Relaxed surfaces of Ag4ZnGa (Pnma)

Miller indices refer to the conventional cell with roughly a = 7.6 Å, b = 2.9 Å, c = 18.2 Å. A slab's termination, or an adsorbate's site, needn't be the most stable one. Unless it was free, the lattice is the bulk crystal's, which may come from another functional.

A (001) slab with CO added as an adsorbate (32 Ag, 1 C, 8 Ga, 1 O and 8 Zn atoms), relaxed in RPBE with the first 36 atoms held:
50
Lattice="5.9746 0 0 0 7.8633 0 0 0 30.7049" pbc="T T F"
Ga 2.24 5.897 5.989
Ga 5.228 5.897 5.989
Ag 0.747 0.523 6.054
Ag 3.734 0.523 6.054
Ag 2.24 3.161 6.396
Ag 5.228 3.161 6.396
Zn 0.747 1.967 8.45
Zn 3.734 1.967 8.45
Ag 2.24 7.375 8.409
Ag 5.228 7.375 8.409
Ag 0.747 4.781 8.492
Ag 3.734 4.781 8.492
Ag 2.24 3.098 10.594
Ag 5.228 3.098 10.594
Zn 2.24 5.895 10.686
Zn 5.228 5.895 10.686
Ag 0.747 0.452 10.77
Ag 3.734 0.452 10.77
Ag 0.747 4.715 12.712
Ag 3.734 4.715 12.712
Ga 0.747 1.991 12.979
Ga 3.734 1.991 12.979
Ag 2.24 7.324 13.19
Ag 5.228 7.324 13.19
Ag 2.24 3.392 15.015
Ag 5.228 3.392 15.015
Ga 0.747 5.922 15.225
Ga 3.734 5.922 15.225
Ag 0.747 0.783 15.493
Ag 3.734 0.783 15.493
Ag 0.747 4.384 17.434
Ag 3.734 4.384 17.434
Zn 2.24 1.964 17.519
Zn 5.228 1.964 17.519
Ag 2.24 7.03 17.611
Ag 5.228 7.03 17.611
Ag 0.747 0.808 19.539
Ag 3.734 0.861 19.567
Zn 3.735 5.927 19.724
Zn 0.747 5.864 19.791
Ag 2.219 3.415 19.922
Ag 5.249 3.414 19.921
Ag 2.253 7.318 21.753
Ag 5.216 7.319 21.753
Ga 0.746 1.866 22.097
Ag 3.734 4.685 22.105
Ga 3.733 1.924 22.155
Ag 0.747 4.696 22.245
C 0.705 4.693 24.404
O 0.656 4.683 25.549

A (001) slab with CO added as an adsorbate (32 Ag, 1 C, 8 Ga, 1 O and 8 Zn atoms), relaxed in RPBE with the first 36 atoms held:
50
Lattice="5.9746 0 0 0 7.8633 0 0 0 30.7049" pbc="T T F"
Ga 2.24 5.897 5.989
Ga 5.228 5.897 5.989
Ag 0.747 0.523 6.054
Ag 3.734 0.523 6.054
Ag 2.24 3.161 6.396
Ag 5.228 3.161 6.396
Zn 0.747 1.967 8.45
Zn 3.734 1.967 8.45
Ag 2.24 7.375 8.409
Ag 5.228 7.375 8.409
Ag 0.747 4.781 8.492
Ag 3.734 4.781 8.492
Ag 2.24 3.098 10.594
Ag 5.228 3.098 10.594
Zn 2.24 5.895 10.686
Zn 5.228 5.895 10.686
Ag 0.747 0.452 10.77
Ag 3.734 0.452 10.77
Ag 0.747 4.715 12.712
Ag 3.734 4.715 12.712
Ga 0.747 1.991 12.979
Ga 3.734 1.991 12.979
Ag 2.24 7.324 13.19
Ag 5.228 7.324 13.19
Ag 2.24 3.392 15.015
Ag 5.228 3.392 15.015
Ga 0.747 5.922 15.225
Ga 3.734 5.922 15.225
Ag 0.747 0.783 15.493
Ag 3.734 0.783 15.493
Ag 0.747 4.384 17.434
Ag 3.734 4.384 17.434
Zn 2.24 1.964 17.519
Zn 5.228 1.964 17.519
Ag 2.24 7.03 17.611
Ag 5.228 7.03 17.611
Ag 3.734 0.818 19.636
Zn 0.747 5.947 19.717
Zn 3.734 5.886 19.735
Ag 2.239 3.443 19.821
Ag 5.23 3.443 19.821
Ag 0.747 0.912 19.855
Ag 2.252 7.084 21.797
Ag 5.216 7.084 21.797
Ag 0.747 4.537 22.102
Ga 2.358 1.962 22.195
Ga 5.11 1.962 22.195
Ag 3.734 4.489 22.176
C 0.747 1.863 23.747
O 0.747 1.79 24.92

A (001) slab with CO added as an adsorbate (32 Ag, 1 C, 8 Ga, 1 O and 8 Zn atoms), relaxed in RPBE with the first 36 atoms held:
50
Lattice="5.9746 0 0 0 7.8633 0 0 0 30.7049" pbc="T T F"
Ga 2.24 5.897 5.989
Ga 5.228 5.897 5.989
Ag 0.747 0.523 6.054
Ag 3.734 0.523 6.054
Ag 2.24 3.161 6.396
Ag 5.228 3.161 6.396
Zn 0.747 1.967 8.45
Zn 3.734 1.967 8.45
Ag 2.24 7.375 8.409
Ag 5.228 7.375 8.409
Ag 0.747 4.781 8.492
Ag 3.734 4.781 8.492
Ag 2.24 3.098 10.594
Ag 5.228 3.098 10.594
Zn 2.24 5.895 10.686
Zn 5.228 5.895 10.686
Ag 0.747 0.452 10.77
Ag 3.734 0.452 10.77
Ag 0.747 4.715 12.712
Ag 3.734 4.715 12.712
Ga 0.747 1.991 12.979
Ga 3.734 1.991 12.979
Ag 2.24 7.324 13.19
Ag 5.228 7.324 13.19
Ag 2.24 3.392 15.015
Ag 5.228 3.392 15.015
Ga 0.747 5.922 15.225
Ga 3.734 5.922 15.225
Ag 0.747 0.783 15.493
Ag 3.734 0.783 15.493
Ag 0.747 4.384 17.434
Ag 3.734 4.384 17.434
Zn 2.24 1.964 17.519
Zn 5.228 1.964 17.519
Ag 2.24 7.03 17.611
Ag 5.228 7.03 17.611
Ag 0.765 0.832 19.76
Ag 3.716 0.832 19.76
Ag 5.228 3.427 19.773
Ag 2.24 3.453 19.762
Zn 0.784 5.91 19.772
Zn 3.697 5.91 19.772
Ag 5.228 7.05 21.765
Ag 2.24 7.016 21.969
Ga 2.24 2.003 22.126
Ag 0.726 4.391 22.127
Ag 3.755 4.391 22.127
Ga 5.228 1.916 22.17
C 2.24 7.168 24.194
O 2.24 7.19 25.34

A (001) slab (32 Ag, 8 Ga and 8 Zn atoms), relaxed in RPBE with the first 36 atoms held:
48
Lattice="5.9746 0 0 0 7.8633 0 0 0 30.7049" pbc="T T F"
Ga 2.24 5.897 5.989
Ga 5.228 5.897 5.989
Ag 0.747 0.523 6.054
Ag 3.734 0.523 6.054
Ag 2.24 3.161 6.396
Ag 5.228 3.161 6.396
Zn 0.747 1.967 8.45
Zn 3.734 1.967 8.45
Ag 2.24 7.375 8.409
Ag 5.228 7.375 8.409
Ag 0.747 4.781 8.492
Ag 3.734 4.781 8.492
Ag 2.24 3.098 10.594
Ag 5.228 3.098 10.594
Zn 2.24 5.895 10.686
Zn 5.228 5.895 10.686
Ag 0.747 0.452 10.77
Ag 3.734 0.452 10.77
Ag 0.747 4.715 12.712
Ag 3.734 4.715 12.712
Ga 0.747 1.991 12.979
Ga 3.734 1.991 12.979
Ag 2.24 7.324 13.19
Ag 5.228 7.324 13.19
Ag 2.24 3.392 15.015
Ag 5.228 3.392 15.015
Ga 0.747 5.922 15.225
Ga 3.734 5.922 15.225
Ag 0.747 0.783 15.493
Ag 3.734 0.783 15.493
Ag 0.747 4.384 17.434
Ag 3.734 4.384 17.434
Zn 2.24 1.964 17.519
Zn 5.228 1.964 17.519
Ag 2.24 7.03 17.611
Ag 5.228 7.03 17.611
Ag 0.747 0.821 19.581
Ag 3.734 0.844 19.593
Zn 3.735 5.92 19.746
Zn 0.747 5.897 19.769
Ag 2.234 3.415 19.895
Ag 5.233 3.414 19.894
Ag 2.244 7.297 21.801
Ag 5.225 7.298 21.801
Ag 3.734 4.667 22.145
Ga 0.746 1.897 22.171
Ga 3.733 1.911 22.199
Ag 0.747 4.667 22.176

A (001) slab with CO2H added as an adsorbate (32 Ag, 1 C, 8 Ga, 1 H, 2 O and 8 Zn atoms), relaxed in RPBE with the first 36 atoms held:
52
Lattice="5.9746 0 0 0 7.8633 0 0 0 30.7049" pbc="T T F"
Ga 2.24 5.897 5.989
Ga 5.228 5.897 5.989
Ag 0.747 0.523 6.054
Ag 3.734 0.523 6.054
Ag 2.24 3.161 6.396
Ag 5.228 3.161 6.396
Zn 0.747 1.967 8.45
Zn 3.734 1.967 8.45
Ag 2.24 7.375 8.409
Ag 5.228 7.375 8.409
Ag 0.747 4.781 8.492
Ag 3.734 4.781 8.492
Ag 2.24 3.098 10.594
Ag 5.228 3.098 10.594
Zn 2.24 5.895 10.686
Zn 5.228 5.895 10.686
Ag 0.747 0.452 10.77
Ag 3.734 0.452 10.77
Ag 0.747 4.715 12.712
Ag 3.734 4.715 12.712
Ga 0.747 1.991 12.979
Ga 3.734 1.991 12.979
Ag 2.24 7.324 13.19
Ag 5.228 7.324 13.19
Ag 2.24 3.392 15.015
Ag 5.228 3.392 15.015
Ga 0.747 5.922 15.225
Ga 3.734 5.922 15.225
Ag 0.747 0.783 15.493
Ag 3.734 0.783 15.493
Ag 0.747 4.384 17.434
Ag 3.734 4.384 17.434
Zn 2.24 1.964 17.519
Zn 5.228 1.964 17.519
Ag 2.24 7.03 17.611
Ag 5.228 7.03 17.611
Ag 3.725 0.826 19.649
Zn 0.756 5.947 19.718
Zn 3.736 5.88 19.72
Ag 2.262 3.428 19.821
Ag 5.249 3.476 19.762
Ag 0.737 0.92 19.904
Ag 2.265 7.06 21.76
Ag 5.21 7.062 21.778
Ag 0.746 4.486 22.077
Ga 2.389 1.979 22.219
Ga 5.13 1.985 22.222
Ag 3.745 4.475 22.164
C 1.473 1.645 24.119
O 0.24 1.63 24.273
H 3.163 1.498 24.995
O 2.218 1.469 25.239

A (001) slab with CO2H added as an adsorbate (32 Ag, 1 C, 8 Ga, 1 H, 2 O and 8 Zn atoms), relaxed in RPBE with the first 36 atoms held:
52
Lattice="5.9746 0 0 0 7.8633 0 0 0 30.7049" pbc="T T F"
Ga 2.24 5.897 5.989
Ga 5.228 5.897 5.989
Ag 0.747 0.523 6.054
Ag 3.734 0.523 6.054
Ag 2.24 3.161 6.396
Ag 5.228 3.161 6.396
Zn 0.747 1.967 8.45
Zn 3.734 1.967 8.45
Ag 2.24 7.375 8.409
Ag 5.228 7.375 8.409
Ag 0.747 4.781 8.492
Ag 3.734 4.781 8.492
Ag 2.24 3.098 10.594
Ag 5.228 3.098 10.594
Zn 2.24 5.895 10.686
Zn 5.228 5.895 10.686
Ag 0.747 0.452 10.77
Ag 3.734 0.452 10.77
Ag 0.747 4.715 12.712
Ag 3.734 4.715 12.712
Ga 0.747 1.991 12.979
Ga 3.734 1.991 12.979
Ag 2.24 7.324 13.19
Ag 5.228 7.324 13.19
Ag 2.24 3.392 15.015
Ag 5.228 3.392 15.015
Ga 0.747 5.922 15.225
Ga 3.734 5.922 15.225
Ag 0.747 0.783 15.493
Ag 3.734 0.783 15.493
Ag 0.747 4.384 17.434
Ag 3.734 4.384 17.434
Zn 2.24 1.964 17.519
Zn 5.228 1.964 17.519
Ag 2.24 7.03 17.611
Ag 5.228 7.03 17.611
Ag 0.739 0.836 19.529
Ag 3.737 0.828 19.551
Zn 0.752 5.894 19.768
Zn 3.725 5.865 19.8
Ag 2.24 3.42 19.923
Ag 5.207 3.444 19.933
Ag 5.221 7.326 21.748
Ag 2.234 7.359 21.731
Ga 0.719 1.907 22.083
Ga 3.733 1.955 22.124
Ag 0.719 4.696 22.171
Ag 3.747 4.707 22.286
C 2.908 4.785 24.321
O 1.679 4.764 24.466
H 4.596 4.873 25.205
O 3.653 4.876 25.456

A (114) slab with CO added as an adsorbate (64 Ag, 1 C, 16 Ga, 1 O and 16 Zn atoms), relaxed in RPBE with the first 52 atoms held:
98
Lattice="8.4116 0 0 -4.168 21.3039 0 0 0 22.7602" pbc="T T F"
Ga 5.8 7.9 6.04
Zn 4.758 2.71 6.127
Ga 2.108 10.561 6.115
Zn 3.222 15.961 6.103
Ag 6.285 5.095 6.343
Ag 4.805 18.219 6.317
Ag 2.009 2.281 6.403
Ag -0.709 10.202 6.354
Ag 3.739 13.227 6.437
Ag 0.51 15.735 6.446
Ag 5.299 0.053 6.489
Ag 3.052 7.991 6.519
Ag 3.273 4.934 6.637
Ag -0.034 7.244 6.6
Ag 0.745 12.798 6.646
Ga -0.942 17.982 6.685
Ag -1.828 20.637 6.674
Ga 3.752 20.711 6.696
Ag 4.767 10.389 6.811
Ag -2.537 15.483 6.778
Ag 1.903 18.403 6.775
Ag 7.372 2.254 6.866
Zn 0.521 4.554 6.896
Zn -2.024 12.645 6.867
Zn 2.114 14.485 8.332
Zn 3.657 1.181 8.366
Ga 4.684 6.477 8.402
Ga 1.045 9.077 8.381
Ag 0.838 0.852 8.738
Ag 6.61 8.775 8.742
Ag 3.775 16.807 8.741
Ag 0.065 19.747 8.731
Ag 5.281 3.668 8.777
Ag 1.844 6.422 8.757
Ag 2.692 11.711 8.784
Ag -0.667 14.269 8.755
Ag -1.093 5.837 9.047
Ag 2.252 3.473 9.09
Ag -0.321 11.362 9.082
Ag 4.776 13.99 9.148
Ag -2.87 19.202 9.073
Ag 0.819 16.927 9.194
Ag 6.315 0.812 9.276
Ag 3.696 8.958 9.323
Ga 2.685 19.242 9.407
Zn 5.322 11.194 9.5
Ga -2.02 16.533 9.468
Zn -0.507 3.145 9.567
Zn -1.54 21.088 10.693
Ga -0.026 7.7 10.792
Zn 1.043 13.038 10.76
Ga 3.68 4.99 10.853
Ag 2.673 15.264 10.926
Ag 4.225 2.103 10.976
Ag 5.548 7.299 11.052
Ag 1.586 10.243 11.107
Ag 0.835 5.026 11.179
Ag -1.721 12.87 11.181
Ag -0.973 18.387 11.197
Ag 4.128 20.767 11.254
Ag 6.291 4.477 11.518
Ag 2.582 7.427 11.513
Ag -1.39 9.963 11.503
Ag 3.675 12.516 11.485
Ag -0.255 15.459 11.516
Ag 4.477 17.8 11.48
Ag 1.083 20.531 11.464
Ag 1.257 2.061 11.555
Ga 1.636 17.713 11.84
Zn 6.889 1.735 11.933
Zn 4.241 9.731 11.925
Ga 5.305 15.168 11.858
Zn -2.612 19.654 13.317
Ag 3.14 0.657 13.369
Zn -0.042 11.591 13.395
Ag 1.576 13.852 13.448
Ga 2.608 3.577 13.493
Ag 4.462 5.857 13.48
Ag 0.488 8.775 13.486
Ag -0.231 3.642 13.579
Ga -1.114 6.273 13.556
Ag 5.605 11.433 13.619
Ag 3.044 19.27 13.597
Ag 3.281 16.243 13.736
Ag -2.04 16.985 13.652
Ag 5.202 2.865 13.753
Ag 5.848 8.508 13.82
Ag 2.616 11.014 13.825
Ag 1.547 6.045 13.942
Ag -1.368 14.038 13.895
Ag 0.035 19.123 13.907
Ag 0.063 0.649 14
Zn 5.711 0.188 14.097
Zn 3.137 8.286 14.16
Ga 4.237 13.679 14.152
Ga 0.53 16.34 14.241
C 0.511 0.871 16.12
O 0.671 0.844 17.255

A (114) slab with CO2H added as an adsorbate (64 Ag, 1 C, 16 Ga, 1 H, 2 O and 16 Zn atoms), relaxed in RPBE with the first 52 atoms held:
100
Lattice="8.4116 0 0 -4.168 21.3039 0 0 0 22.7602" pbc="T T F"
Ga 5.8 7.9 6.04
Zn 4.758 2.71 6.127
Ga 2.108 10.561 6.115
Zn 3.222 15.961 6.103
Ag 6.285 5.095 6.343
Ag 4.805 18.219 6.317
Ag 2.009 2.281 6.403
Ag -0.709 10.202 6.354
Ag 3.739 13.227 6.437
Ag 0.51 15.735 6.446
Ag 5.299 0.053 6.489
Ag 3.052 7.991 6.519
Ag 3.273 4.934 6.637
Ag -0.034 7.244 6.6
Ag 0.745 12.798 6.646
Ga -0.942 17.982 6.685
Ag -1.828 20.637 6.674
Ga 3.752 20.711 6.696
Ag 4.767 10.389 6.811
Ag -2.537 15.483 6.778
Ag 1.903 18.403 6.775
Ag 7.372 2.254 6.866
Zn 0.521 4.554 6.896
Zn -2.024 12.645 6.867
Zn 2.114 14.485 8.332
Zn 3.657 1.181 8.366
Ga 4.684 6.477 8.402
Ga 1.045 9.077 8.381
Ag 0.838 0.852 8.738
Ag 6.61 8.775 8.742
Ag 3.775 16.807 8.741
Ag 0.065 19.747 8.731
Ag 5.281 3.668 8.777
Ag 1.844 6.422 8.757
Ag 2.692 11.711 8.784
Ag -0.667 14.269 8.755
Ag -1.093 5.837 9.047
Ag 2.252 3.473 9.09
Ag -0.321 11.362 9.082
Ag 4.776 13.99 9.148
Ag -2.87 19.202 9.073
Ag 0.819 16.927 9.194
Ag 6.315 0.812 9.276
Ag 3.696 8.958 9.323
Ga 2.685 19.242 9.407
Zn 5.322 11.194 9.5
Ga -2.02 16.533 9.468
Zn -0.507 3.145 9.567
Zn -1.54 21.088 10.693
Ga -0.026 7.7 10.792
Zn 1.043 13.038 10.76
Ga 3.68 4.99 10.853
Ag 2.68 15.274 10.926
Ag 4.204 2.105 10.983
Ag 5.53 7.282 11.021
Ag 0.837 5.026 11.165
Ag 1.6 10.273 11.193
Ag -1.726 12.89 11.156
Ag -0.968 18.404 11.212
Ag 4.114 20.747 11.176
Ag 1.264 2.059 11.517
Ag 6.294 4.465 11.519
Ag -1.417 9.958 11.481
Ag 3.684 12.511 11.479
Ag -0.252 15.477 11.513
Ag 4.49 17.816 11.495
Ag 1.085 20.551 11.492
Ag 2.601 7.472 11.691
Ga 5.316 15.192 11.842
Ga 1.645 17.729 11.842
Zn 6.859 1.733 11.893
Zn 4.193 9.71 12.021
Zn -0.026 11.642 13.268
Ag 3.13 0.655 13.412
Ag 0.438 8.663 13.406
Ag 1.57 13.938 13.428
Zn -2.606 19.66 13.376
Ag 4.449 5.791 13.474
Ga 2.585 3.475 13.572
Ag -0.233 3.554 13.584
Ga -1.147 6.161 13.615
Ag 5.644 11.45 13.578
Ag 3.058 19.286 13.619
Ag 3.295 16.278 13.743
Ag -2.036 16.997 13.662
Ag 5.208 2.854 13.761
Ag 5.868 8.439 13.756
Ag 0.091 0.625 13.869
Ag 1.513 5.926 13.931
Ag 2.63 11.226 13.861
Ag -1.36 14.065 13.888
Ag 0.049 19.144 13.927
Zn 5.747 0.203 14.147
Ga 4.267 13.726 14.134
Ga 0.535 16.385 14.251
Zn 3.168 8.043 14.434
C 2.975 9.141 16.165
O 2.724 10.355 16.196
O 3.111 8.462 17.34
H 2.972 9.112 18.067

A (114) slab with CO2H added as an adsorbate (64 Ag, 1 C, 16 Ga, 1 H, 2 O and 16 Zn atoms), relaxed in RPBE with the first 52 atoms held:
100
Lattice="8.4116 0 0 -4.168 21.3039 0 0 0 22.7602" pbc="T T F"
Ga 5.8 7.9 6.04
Zn 4.758 2.71 6.127
Ga 2.108 10.561 6.115
Zn 3.222 15.961 6.103
Ag 6.285 5.095 6.343
Ag 4.805 18.219 6.317
Ag 2.009 2.281 6.403
Ag -0.709 10.202 6.354
Ag 3.739 13.227 6.437
Ag 0.51 15.735 6.446
Ag 5.299 0.053 6.489
Ag 3.052 7.991 6.519
Ag 3.273 4.934 6.637
Ag -0.034 7.244 6.6
Ag 0.745 12.798 6.646
Ga -0.942 17.982 6.685
Ag -1.828 20.637 6.674
Ga 3.752 20.711 6.696
Ag 4.767 10.389 6.811
Ag -2.537 15.483 6.778
Ag 1.903 18.403 6.775
Ag 7.372 2.254 6.866
Zn 0.521 4.554 6.896
Zn -2.024 12.645 6.867
Zn 2.114 14.485 8.332
Zn 3.657 1.181 8.366
Ga 4.684 6.477 8.402
Ga 1.045 9.077 8.381
Ag 0.838 0.852 8.738
Ag 6.61 8.775 8.742
Ag 3.775 16.807 8.741
Ag 0.065 19.747 8.731
Ag 5.281 3.668 8.777
Ag 1.844 6.422 8.757
Ag 2.692 11.711 8.784
Ag -0.667 14.269 8.755
Ag -1.093 5.837 9.047
Ag 2.252 3.473 9.09
Ag -0.321 11.362 9.082
Ag 4.776 13.99 9.148
Ag -2.87 19.202 9.073
Ag 0.819 16.927 9.194
Ag 6.315 0.812 9.276
Ag 3.696 8.958 9.323
Ga 2.685 19.242 9.407
Zn 5.322 11.194 9.5
Ga -2.02 16.533 9.468
Zn -0.507 3.145 9.567
Zn -1.54 21.088 10.693
Ga -0.026 7.7 10.792
Zn 1.043 13.038 10.76
Ga 3.68 4.99 10.853
Ag 2.687 15.271 10.916
Ag 4.206 2.112 10.988
Ag 5.533 7.273 11.013
Ag 0.838 5.028 11.178
Ag 1.61 10.291 11.219
Ag -1.738 12.887 11.153
Ag -0.964 18.402 11.209
Ag 4.115 20.747 11.175
Ag 1.266 2.057 11.515
Ag 6.299 4.463 11.527
Ag -1.404 9.957 11.486
Ag 3.658 12.48 11.529
Ag -0.252 15.475 11.51
Ag 4.497 17.816 11.495
Ag 1.084 20.556 11.493
Ag 2.595 7.467 11.636
Ga 5.313 15.186 11.841
Ga 1.654 17.731 11.833
Zn 6.863 1.731 11.897
Zn 4.206 9.721 12.006
Zn 0.011 11.638 13.273
Ag 3.134 0.653 13.414
Ag 0.444 8.637 13.399
Ag 1.58 13.932 13.401
Zn -2.6 19.657 13.367
Ag 4.474 5.765 13.488
Ag -0.22 3.55 13.59
Ga 2.6 3.466 13.566
Ga -1.127 6.159 13.629
Ag 5.672 11.431 13.595
Ag 3.063 19.282 13.619
Ag 5.87 8.429 13.743
Ag 3.307 16.266 13.736
Ag -2.024 16.99 13.655
Ag 5.222 2.842 13.776
Ag 0.097 0.621 13.871
Ag 1.533 5.922 13.942
Ag -1.356 14.054 13.879
Ag 0.053 19.144 13.924
Ag 2.672 11.186 13.991
Ga 4.263 13.693 14.119
Zn 5.752 0.197 14.152
Ga 0.552 16.384 14.238
Zn 3.205 8.007 14.393
C 2.637 10.246 15.977
O 2.924 9.037 16.198
O 2.329 10.996 17.059
H 2.386 10.413 17.854

A (114) slab with CO2H added as an adsorbate (64 Ag, 1 C, 16 Ga, 1 H, 2 O and 16 Zn atoms), relaxed in RPBE with the first 52 atoms held:
100
Lattice="8.4116 0 0 -4.168 21.3039 0 0 0 22.7602" pbc="T T F"
Ga 5.8 7.9 6.04
Zn 4.758 2.71 6.127
Ga 2.108 10.561 6.115
Zn 3.222 15.961 6.103
Ag 6.285 5.095 6.343
Ag 4.805 18.219 6.317
Ag 2.009 2.281 6.403
Ag -0.709 10.202 6.354
Ag 3.739 13.227 6.437
Ag 0.51 15.735 6.446
Ag 5.299 0.053 6.489
Ag 3.052 7.991 6.519
Ag 3.273 4.934 6.637
Ag -0.034 7.244 6.6
Ag 0.745 12.798 6.646
Ga -0.942 17.982 6.685
Ag -1.828 20.637 6.674
Ga 3.752 20.711 6.696
Ag 4.767 10.389 6.811
Ag -2.537 15.483 6.778
Ag 1.903 18.403 6.775
Ag 7.372 2.254 6.866
Zn 0.521 4.554 6.896
Zn -2.024 12.645 6.867
Zn 2.114 14.485 8.332
Zn 3.657 1.181 8.366
Ga 4.684 6.477 8.402
Ga 1.045 9.077 8.381
Ag 0.838 0.852 8.738
Ag 6.61 8.775 8.742
Ag 3.775 16.807 8.741
Ag 0.065 19.747 8.731
Ag 5.281 3.668 8.777
Ag 1.844 6.422 8.757
Ag 2.692 11.711 8.784
Ag -0.667 14.269 8.755
Ag -1.093 5.837 9.047
Ag 2.252 3.473 9.09
Ag -0.321 11.362 9.082
Ag 4.776 13.99 9.148
Ag -2.87 19.202 9.073
Ag 0.819 16.927 9.194
Ag 6.315 0.812 9.276
Ag 3.696 8.958 9.323
Ga 2.685 19.242 9.407
Zn 5.322 11.194 9.5
Ga -2.02 16.533 9.468
Zn -0.507 3.145 9.567
Zn -1.54 21.088 10.693
Ga -0.026 7.7 10.792
Zn 1.043 13.038 10.76
Ga 3.68 4.99 10.853
Ag 4.212 2.121 10.949
Ag 2.658 15.266 10.93
Ag 5.547 7.301 11.052
Ag 1.585 10.24 11.11
Ag 4.108 20.767 11.138
Ag 0.833 5.038 11.191
Ag -1.724 12.857 11.178
Ag -0.938 18.407 11.219
Ag 1.244 2.103 11.485
Ag 6.304 4.479 11.499
Ag 2.578 7.422 11.52
Ag -1.395 9.956 11.504
Ag 3.673 12.51 11.488
Ag -0.268 15.446 11.491
Ag 4.51 17.781 11.465
Ag 1.095 20.61 11.675
Ga 5.292 15.141 11.845
Zn 4.238 9.723 11.925
Ga 1.651 17.734 11.866
Zn 6.808 1.684 12.006
Ag 3.169 0.707 13.321
Zn -2.523 19.644 13.291
Zn -0.04 11.567 13.393
Ag 1.61 13.8 13.442
Ag 4.43 5.875 13.473
Ag 0.475 8.755 13.485
Ag 3.137 19.328 13.53
Ga 2.505 3.53 13.615
Ag -0.27 3.592 13.593
Ga -1.141 6.246 13.562
Ag 5.601 11.424 13.619
Ag -2.052 16.933 13.632
Ag 5.125 2.979 13.705
Ag 3.267 16.242 13.719
Ag 0.242 0.641 13.813
Ag 5.84 8.5 13.824
Ag 2.623 10.984 13.828
Ag -1.346 14.005 13.894
Ag 1.518 6.027 13.957
Ag 0.082 18.965 13.959
Zn 3.123 8.271 14.175
Ga 4.268 13.691 14.16
Ga 0.517 16.205 14.22
Zn 5.917 0.391 14.294
C 1.182 21.033 16.157
O 0.528 19.992 16.302
O 5.711 0.459 17.252
H 1.189 21.294 18.043

A (114) slab (64 Ag, 16 Ga and 16 Zn atoms), relaxed in RPBE with the first 52 atoms held:
96
Lattice="8.4116 0 0 -4.168 21.3039 0 0 0 22.7602" pbc="T T F"
Ga 5.8 7.9 6.04
Zn 4.758 2.71 6.127
Ga 2.108 10.561 6.115
Zn 3.222 15.961 6.103
Ag 6.285 5.095 6.343
Ag 4.805 18.219 6.317
Ag 2.009 2.281 6.403
Ag -0.709 10.202 6.354
Ag 3.739 13.227 6.437
Ag 0.51 15.735 6.446
Ag 5.299 0.053 6.489
Ag 3.052 7.991 6.519
Ag 3.273 4.934 6.637
Ag -0.034 7.244 6.6
Ag 0.745 12.798 6.646
Ga -0.942 17.982 6.685
Ag -1.828 20.637 6.674
Ga 3.752 20.711 6.696
Ag 4.767 10.389 6.811
Ag -2.537 15.483 6.778
Ag 1.903 18.403 6.775
Ag 7.372 2.254 6.866
Zn 0.521 4.554 6.896
Zn -2.024 12.645 6.867
Zn 2.114 14.485 8.332
Zn 3.657 1.181 8.366
Ga 4.684 6.477 8.402
Ga 1.045 9.077 8.381
Ag 0.838 0.852 8.738
Ag 6.61 8.775 8.742
Ag 3.775 16.807 8.741
Ag 0.065 19.747 8.731
Ag 5.281 3.668 8.777
Ag 1.844 6.422 8.757
Ag 2.692 11.711 8.784
Ag -0.667 14.269 8.755
Ag -1.093 5.837 9.047
Ag 2.252 3.473 9.09
Ag -0.321 11.362 9.082
Ag 4.776 13.99 9.148
Ag -2.87 19.202 9.073
Ag 0.819 16.927 9.194
Ag 6.315 0.812 9.276
Ag 3.696 8.958 9.323
Ga 2.685 19.242 9.407
Zn 5.322 11.194 9.5
Ga -2.02 16.533 9.468
Zn -0.507 3.145 9.567
Zn -1.54 21.088 10.693
Ga -0.026 7.7 10.792
Zn 1.043 13.038 10.76
Ga 3.68 4.99 10.853
Ag 2.674 15.271 10.931
Ag 4.207 2.113 10.989
Ag 5.543 7.302 11.054
Ag 1.588 10.24 11.114
Ag 0.832 5.028 11.192
Ag -1.723 12.87 11.182
Ag -0.969 18.401 11.209
Ag 4.116 20.753 11.18
Ag 1.267 2.074 11.529
Ag 6.299 4.484 11.53
Ag 2.583 7.425 11.518
Ag -1.39 9.961 11.505
Ag 3.676 12.515 11.486
Ag -0.254 15.464 11.514
Ag 4.49 17.81 11.5
Ag 1.082 20.556 11.492
Zn 6.862 1.748 11.899
Zn 4.24 9.731 11.928
Ga 5.304 15.172 11.864
Ga 1.646 17.733 11.853
Ag 3.132 0.668 13.409
Zn -0.029 11.589 13.378
Ag 1.591 13.848 13.446
Zn -2.597 19.664 13.375
Ag 4.461 5.849 13.478
Ag 0.494 8.759 13.487
Ga 2.59 3.53 13.575
Ag -0.23 3.6 13.597
Ga -1.107 6.258 13.574
Ag 5.614 11.431 13.622
Ag 3.068 19.286 13.622
Ag 3.29 16.245 13.742
Ag -2.024 16.99 13.656
Ag 5.207 2.868 13.763
Ag 5.853 8.502 13.819
Ag 2.625 10.993 13.827
Ag 0.095 0.639 13.869
Ag -1.356 14.04 13.894
Ag 0.055 19.136 13.921
Ag 1.554 6.017 13.95
Zn 5.752 0.208 14.137
Zn 3.138 8.277 14.183
Ga 4.251 13.684 14.155
Ga 0.544 16.337 14.229
